Relaxed structures: Pnma Ca2Si(100) on 4H SiC(10-10)

2 cells of Ca2Si(100) on 3 of SiC(10-10), with [001] along [1-210]; the film is strained by +4.6% and +2.5% in the plane and −2.9% along its normal. The learned potential PET-MAD placed the film on the substrate, for up to three pairs of terminations. DFT then relaxed up to 6 Å on each side of the interface, with the rest of the substrate held and the rest of the film rigid, and the same atoms of each slab alone.

The interface (84 C, 48 Ca and 108 Si atoms), relaxed in r2SCAN+rVV10:
240
Lattice="9.2219 0 0 0 10.0628 0 0 0 53.76" pbc="T T F"
C 1.535 0.694 7.043
C 4.609 0.694 7.043
C 7.683 0.694 7.043
Si 1.536 2.399 7.105
Si 4.61 2.399 7.105
Si 7.684 2.399 7.105
C 3.072 3.258 7.662
C 6.146 3.258 7.662
C 9.22 3.258 7.662
Si 3.072 9.985 7.653
Si 6.146 9.985 7.653
Si 9.22 9.985 7.653
C 3.071 8.194 7.89
C 6.146 8.194 7.89
C 9.22 8.194 7.89
Si 3.072 5.066 7.959
Si 6.146 5.066 7.959
Si 9.22 5.066 7.959
Si 1.535 7.62 8.624
Si 4.609 7.62 8.624
Si 7.683 7.62 8.624
C 1.536 5.689 8.696
C 4.61 5.689 8.696
C 7.684 5.689 8.696
C 3.073 0.627 9.57
C 6.147 0.627 9.57
C 9.221 0.627 9.57
Si 0 2.467 9.605
Si 3.074 2.467 9.605
Si 6.148 2.467 9.605
Si 1.536 0.002 10.441
Si 4.61 0.002 10.441
Si 7.684 0.002 10.441
C 1.536 3.169 10.429
C 4.61 3.169 10.429
C 7.684 3.169 10.429
Si 1.537 5.047 10.501
Si 4.611 5.047 10.501
Si 7.685 5.047 10.501
C 1.536 8.179 10.478
C 4.61 8.179 10.478
C 7.684 8.179 10.478
C -0.001 5.664 11.346
C 3.073 5.664 11.346
C 6.147 5.664 11.346
Si 0 7.579 11.339
Si 3.074 7.579 11.339
Si 6.148 7.579 11.339
C 1.537 0.625 12.235
C 4.611 0.625 12.235
C 7.685 0.625 12.235
Si 1.537 2.516 12.235
Si 4.611 2.516 12.235
Si 7.685 2.516 12.235
Si 0 0.001 13.122
Si 3.074 0.001 13.122
Si 6.148 0.001 13.122
C 0 3.147 13.122
C 3.074 3.147 13.122
C 6.148 3.147 13.122
Si 0 5.033 13.122
Si 3.074 5.033 13.122
Si 6.148 5.033 13.122
C 0 8.178 13.122
C 3.074 8.178 13.122
C 6.148 8.178 13.122
C 1.537 5.656 14.01
C 4.611 5.656 14.01
C 7.685 5.656 14.01
Si 1.537 7.548 14.01
Si 4.611 7.548 14.01
Si 7.685 7.548 14.01
C 0 0.625 14.897
C 3.074 0.625 14.897
C 6.148 0.625 14.897
Si 0 2.516 14.897
Si 3.074 2.516 14.897
Si 6.148 2.516 14.897
Si 1.537 0.001 15.784
Si 4.611 0.001 15.784
Si 7.685 0.001 15.784
C 1.537 3.147 15.784
C 4.611 3.147 15.784
C 7.685 3.147 15.784
Si 1.537 5.033 15.784
Si 4.611 5.033 15.784
Si 7.685 5.033 15.784
C 1.537 8.178 15.784
C 4.611 8.178 15.784
C 7.685 8.178 15.784
C 0 5.656 16.672
C 3.074 5.656 16.672
C 6.148 5.656 16.672
Si 0 7.548 16.672
Si 3.074 7.548 16.672
Si 6.148 7.548 16.672
C 1.537 0.625 17.559
C 4.611 0.625 17.559
C 7.685 0.625 17.559
Si 1.537 2.516 17.559
Si 4.611 2.516 17.559
Si 7.685 2.516 17.559
Si 0 0.001 18.447
Si 3.074 0.001 18.447
Si 6.148 0.001 18.447
C 0 3.147 18.447
C 3.074 3.147 18.447
C 6.148 3.147 18.447
Si 0 5.033 18.447
Si 3.074 5.033 18.447
Si 6.148 5.033 18.447
C 0 8.178 18.447
C 3.074 8.178 18.447
C 6.148 8.178 18.447
C 1.537 5.656 19.334
C 4.611 5.656 19.334
C 7.685 5.656 19.334
Si 1.537 7.548 19.334
Si 4.611 7.548 19.334
Si 7.685 7.548 19.334
C 3.068 0.622 20.219
C 6.155 0.62 20.222
Si 3.077 2.516 20.218
Si 6.147 2.515 20.217
Si 9.219 2.519 20.224
C 9.221 0.622 20.269
C 1.54 3.143 21.079
C 4.616 3.142 21.099
C 7.676 3.142 21.09
Si 1.536 5.03 21.101
Si 4.604 5.026 21.098
Si 7.693 5.029 21.105
C 1.55 8.183 21.116
C 4.611 8.178 21.142
C 7.676 8.179 21.125
Si 4.61 10.059 21.075
Si 1.554 0.001 21.151
Si 7.669 0 21.156
C 0.008 5.637 21.967
C 3.085 5.653 21.989
C 6.128 5.653 21.971
Si 0.007 7.518 21.966
Si 3.066 7.525 22.015
Si 6.154 7.522 22.013
C 4.607 0.625 22.826
Si 4.606 2.531 22.889
Si 1.53 2.562 22.858
Si 7.689 2.568 22.881
C 1.586 0.641 22.967
C 7.636 0.639 22.979
Si 6.185 5.014 23.739
C 0.016 8.199 23.696
Si 0.012 0.004 23.848
C 3.056 3.139 23.759
C 6.161 3.149 23.808
C 9.218 3.102 23.779
Si 0.018 4.969 23.786
Si 3.009 5.005 23.774
Si 3.167 10.043 23.79
Si 6.042 10.034 23.774
C 3.058 8.174 23.865
C 6.162 8.172 23.892
C 7.699 5.69 24.477
C 1.527 5.665 24.584
Si 1.449 7.476 24.639
Si 7.805 7.468 24.597
C 4.607 5.626 24.651
Si 4.595 7.479 24.658
Ca 7.654 1.708 25.55
Ca 1.542 1.884 25.531
Ca 4.523 3.313 25.639
Si 4.523 0.402 26.094
Ca 7.378 4.903 26.584
Si 4.586 6.127 26.645
Si 9.202 8.024 26.838
Ca 1.645 5.502 26.965
Ca 6.363 8.382 27.22
Si 0.149 3.134 27.853
Ca 2.736 8.667 27.903
Ca 8.818 0.523 28.905
Ca 2.815 2.932 28.885
Ca 8.627 5.697 29.321
Ca 4.998 5.719 29.691
Ca 5.165 0.638 29.876
Si 6.766 8.193 30.432
Si 2.152 0.595 30.556
Si 6.68 3.211 30.579
Si 2.152 5.627 30.556
Ca 0.523 3.105 31.257
Ca 0.523 8.136 31.257
Ca 4.187 3.108 32.303
Ca 4.187 8.14 32.303
Ca 7.499 0.588 32.544
Ca 7.499 5.62 32.544
Ca 1.942 0.594 33.585
Ca 1.942 5.625 33.585
Si 4.933 0.586 34.248
Si 4.933 5.618 34.248
Si 0.325 3.096 34.281
Si 0.325 8.127 34.281
Ca 6.556 3.11 34.942
Ca 6.556 8.141 34.942
Ca 2.892 3.104 35.986
Ca 2.892 8.136 35.986
Ca 8.798 0.592 36.226
Ca 8.798 5.623 36.226
Ca 5.138 0.589 37.273
Ca 5.138 5.62 37.273
Si 2.152 0.595 37.929
Si 2.152 5.627 37.929
Si 6.759 3.114 37.973
Si 6.759 8.145 37.973
Ca 0.523 3.105 38.63
Ca 0.523 8.136 38.63
Ca 4.187 3.108 39.676
Ca 4.187 8.14 39.676
Ca 7.499 0.588 39.917
Ca 7.499 5.62 39.917
Ca 1.942 0.594 40.959
Ca 1.942 5.625 40.959
Si 4.933 0.586 41.621
Si 4.933 5.618 41.621
Si 0.325 3.096 41.654
Si 0.325 8.127 41.654
Ca 6.554 3.101 42.261
Ca 6.554 8.132 42.261
Ca 2.916 3.104 43.353
Ca 2.916 8.136 43.353
Ca 8.794 0.584 43.655
Ca 8.794 5.616 43.655
Ca 5.305 0.586 44.596
Ca 5.305 5.618 44.596
Si 6.703 3.102 45.228
Si 6.703 8.134 45.228
Si 2.278 0.588 45.536
Si 2.278 5.619 45.536
Ca 0.306 3.102 46.061
Ca 0.306 8.133 46.061
Ca 4.02 3.103 46.695
Ca 4.02 8.135 46.695

The strained slab of Pnma Ca2Si(100) alone (48 Ca and 24 Si atoms), relaxed in r2SCAN+rVV10:
72
Lattice="9.2219 0 0 0 10.0628 0 0 0 34.56" pbc="T T F"
Ca 3.908 3.098 6.625
Ca 8.208 5.555 6.734
Ca 1.59 0.36 7.182
Si 0.655 3.246 7.905
Si 5.363 5.38 7.967
Si 4.547 0.684 8.22
Ca 2.309 5.764 8.223
Si 0.272 7.964 8.279
Ca 6.389 8.26 8.415
Ca 6.772 2.814 8.669
Ca 2.928 8.54 9.821
Ca 2.906 2.749 9.879
Ca 8.826 0.324 10.131
Ca 8.637 5.643 10.162
Ca 5.143 5.552 10.98
Ca 5.241 0.558 11.178
Si 6.802 8.09 11.735
Si 2.193 0.533 11.775
Si 6.844 3.052 11.793
Si 2.193 5.565 11.775
Ca 0.564 3.043 12.475
Ca 0.564 8.074 12.475
Ca 4.227 3.046 13.522
Ca 4.227 8.078 13.522
Ca 7.54 0.526 13.763
Ca 7.54 5.558 13.763
Ca 1.983 0.532 14.804
Ca 1.983 5.563 14.804
Si 4.974 0.524 15.466
Si 0.365 3.034 15.5
Si 4.974 5.556 15.466
Si 0.365 8.065 15.5
Ca 6.597 3.048 16.161
Ca 6.597 8.079 16.161
Ca 2.933 3.042 17.204
Ca 2.933 8.074 17.204
Ca 8.839 0.53 17.445
Ca 8.839 5.561 17.445
Ca 5.179 0.526 18.492
Ca 5.179 5.558 18.492
Si 2.193 0.533 19.148
Si 2.193 5.565 19.148
Si 6.8 3.052 19.191
Si 6.8 8.083 19.191
Ca 0.564 3.043 19.849
Ca 0.564 8.074 19.849
Ca 4.227 3.046 20.895
Ca 4.227 8.078 20.895
Ca 7.54 0.526 21.136
Ca 7.54 5.558 21.136
Ca 1.983 0.532 22.177
Ca 1.983 5.563 22.177
Si 4.974 0.524 22.839
Si 4.974 5.556 22.839
Si 0.365 3.034 22.873
Si 0.365 8.065 22.873
Ca 6.595 3.039 23.479
Ca 6.595 8.07 23.479
Ca 2.957 3.042 24.572
Ca 2.957 8.073 24.572
Ca 8.835 0.522 24.874
Ca 8.835 5.554 24.874
Ca 5.346 0.524 25.814
Ca 5.346 5.556 25.814
Si 6.744 3.04 26.447
Si 6.744 8.072 26.447
Si 2.319 0.526 26.755
Si 2.319 5.557 26.755
Ca 0.347 3.04 27.28
Ca 0.347 8.071 27.28
Ca 4.061 3.041 27.913
Ca 4.061 8.073 27.913
